Relaxed structures: Y2Ni2Te

Films of Y2Ni2Te with (11-20) faces were cut to different thicknesses. Each has the bulk's composition, and bare surfaces. Indices refer to the conventional cell of the ordered crystal (P-6m2). The in-plane lattice was held at the bulk's, and all atoms relaxed.

Y2Ni2Te (P-6m2), relaxed in r2SCAN+rVV10:
{"group": "P-6m2", "cell": {"a": 4.004, "c": 7.902}, "sites": [["Ni", "1c", "1/3", "2/3", 0], ["Ni", "1e", "2/3", "1/3", 0], ["Te", "1f", "2/3", "1/3", 0.5], ["Y", "2g", 0, 0, 0.2283]]}

The (11-20) surface of Y2Ni2Te (P-6m2), 4.0 Å film, relaxed in r2SCAN:
10
Lattice="7.9243 0 0 0 6.9691 0 0 0 14.9904" pbc="T T F"
Te 3.962 5.596 6.229
Ni 0 5.943 6.423
Ni 0 1.285 6.597
Y 1.81 3.461 6.941
Y 6.114 3.461 6.941
Y 1.81 6.946 8.049
Y 6.114 6.946 8.049
Ni 0 4.769 8.393
Ni 0 2.458 8.568
Te 3.962 2.111 8.762

The (11-20) surface of Y2Ni2Te (P-6m2), 4.0 Å film, relaxed in PBEsol:
10
Lattice="7.8218 0 0 0 6.8947 0 0 0 14.9904" pbc="T T F"
Te 3.911 5.571 6.27
Ni 0 5.836 6.431
Ni 0 1.252 6.547
Y 1.776 3.438 6.927
Y 6.046 3.438 6.927
Y 1.776 6.886 8.063
Y 6.046 6.886 8.063
Ni 0 4.699 8.443
Ni 0 2.388 8.559
Te 3.911 2.123 8.721

The (11-20) surface of Y2Ni2Te (P-6m2), 4.0 Å film, relaxed in r2SCAN+rVV10:
10
Lattice="7.9018 0 0 0 6.9361 0 0 0 14.9904" pbc="T T F"
Te 3.951 5.586 6.232
Ni 0 5.902 6.429
Ni 0 1.271 6.587
Y 1.804 3.447 6.927
Y 6.097 3.447 6.927
Y 1.804 6.915 8.063
Y 6.097 6.915 8.063
Ni 0 4.739 8.403
Ni 0 2.434 8.561
Te 3.951 2.118 8.758

The (11-20) surface of Y2Ni2Te (P-6m2), 6.0 Å film, relaxed in r2SCAN:
15
Lattice="7.9243 0 0 0 6.9691 0 0 0 16.9807" pbc="T T F"
Te 3.962 5.696 6.224
Ni 0 1.241 6.489
Ni 0 5.919 6.548
Y 1.746 3.568 6.683
Y 6.178 3.568 6.683
Ni 0 2.194 8.49
Te 3.962 2.224 8.49
Ni 0 4.65 8.49
Y 1.82 6.835 8.49
Y 6.105 6.835 8.49
Y 1.746 3.568 10.298
Y 6.178 3.568 10.298
Ni 0 5.919 10.433
Ni 0 1.241 10.491
Te 3.962 5.696 10.757

The (11-20) surface of Y2Ni2Te (P-6m2), 6.0 Å film, relaxed in PBEsol:
15
Lattice="7.8218 0 0 0 6.8947 0 0 0 16.9807" pbc="T T F"
Te 3.911 5.661 6.29
Ni 0 1.212 6.489
Ni 0 5.82 6.527
Y 1.726 3.527 6.693
Y 6.096 3.527 6.693
Ni 0 2.181 8.49
Te 3.911 2.218 8.49
Ni 0 4.609 8.49
Y 1.792 6.775 8.49
Y 6.03 6.775 8.49
Y 1.726 3.527 10.288
Y 6.096 3.527 10.288
Ni 0 1.212 10.492
Ni 0 5.82 10.453
Te 3.911 5.661 10.691

The (11-20) surface of Y2Ni2Te (P-6m2), 6.0 Å film, relaxed in r2SCAN+rVV10:
15
Lattice="7.9018 0 0 0 6.9361 0 0 0 16.9807" pbc="T T F"
Te 3.951 5.685 6.239
Ni 0 1.229 6.493
Ni 0 5.882 6.545
Y 1.742 3.548 6.679
Y 6.159 3.548 6.679
Ni 0 2.184 8.49
Te 3.951 2.221 8.49
Ni 0 4.627 8.49
Y 1.817 6.806 8.49
Y 6.085 6.806 8.49
Y 1.742 3.548 10.302
Y 6.159 3.548 10.302
Ni 0 5.882 10.435
Ni 0 1.229 10.488
Te 3.951 5.685 10.742

The (11-20) surface of Y2Ni2Te (P-6m2), 8.0 Å film, relaxed in r2SCAN:
20
Lattice="7.9243 0 0 0 6.9691 0 0 0 18.9711" pbc="T T F"
Te 3.962 5.701 6.189
Ni 0 1.261 6.554
Ni 0 5.922 6.583
Y 1.775 3.562 6.714
Y 6.15 3.562 6.714
Te 3.962 2.259 8.419
Y 1.809 6.902 8.366
Y 6.116 6.902 8.366
Ni 0 2.29 8.546
Ni 0 4.617 8.497
Ni 0 5.774 10.425
Ni 0 1.132 10.474
Y 1.809 3.417 10.605
Y 6.116 3.417 10.605
Te 3.962 5.744 10.552
Y 1.775 0.077 12.257
Y 6.15 0.077 12.257
Ni 0 2.437 12.388
Ni 0 4.745 12.417
Te 3.962 2.217 12.782

The (11-20) surface of Y2Ni2Te (P-6m2), 8.0 Å film, relaxed in PBEsol:
20
Lattice="7.8218 0 0 0 6.8947 0 0 0 18.9711" pbc="T T F"
Te 3.911 5.666 6.258
Ni 0 1.236 6.539
Ni 0 5.832 6.576
Y 1.761 3.522 6.747
Y 6.061 3.522 6.747
Y 1.789 6.832 8.37
Y 6.033 6.832 8.37
Te 3.911 2.249 8.469
Ni 0 2.258 8.533
Ni 0 4.569 8.505
Ni 0 5.705 10.438
Ni 0 1.122 10.466
Te 3.911 5.696 10.502
Y 1.789 3.385 10.601
Y 6.033 3.385 10.601
Y 1.761 0.075 12.224
Y 6.061 0.075 12.224
Ni 0 2.384 12.395
Ni 0 4.684 12.433
Te 3.911 2.218 12.713

The (11-20) surface of Y2Ni2Te (P-6m2), 8.0 Å film, relaxed in r2SCAN+rVV10:
20
Lattice="7.9018 0 0 0 6.9361 0 0 0 18.9711" pbc="T T F"
Te 3.951 5.689 6.207
Ni 0 1.252 6.555
Ni 0 5.889 6.587
Y 1.771 3.542 6.712
Y 6.131 3.542 6.712
Te 3.951 2.255 8.429
Y 1.807 6.869 8.373
Y 6.095 6.869 8.373
Ni 0 2.273 8.547
Ni 0 4.592 8.5
Ni 0 5.741 10.424
Ni 0 1.124 10.471
Te 3.951 5.723 10.542
Y 1.807 3.401 10.598
Y 6.095 3.401 10.598
Y 1.771 0.074 12.259
Y 6.131 0.074 12.259
Ni 0 2.421 12.384
Ni 0 4.72 12.416
Te 3.951 2.221 12.764
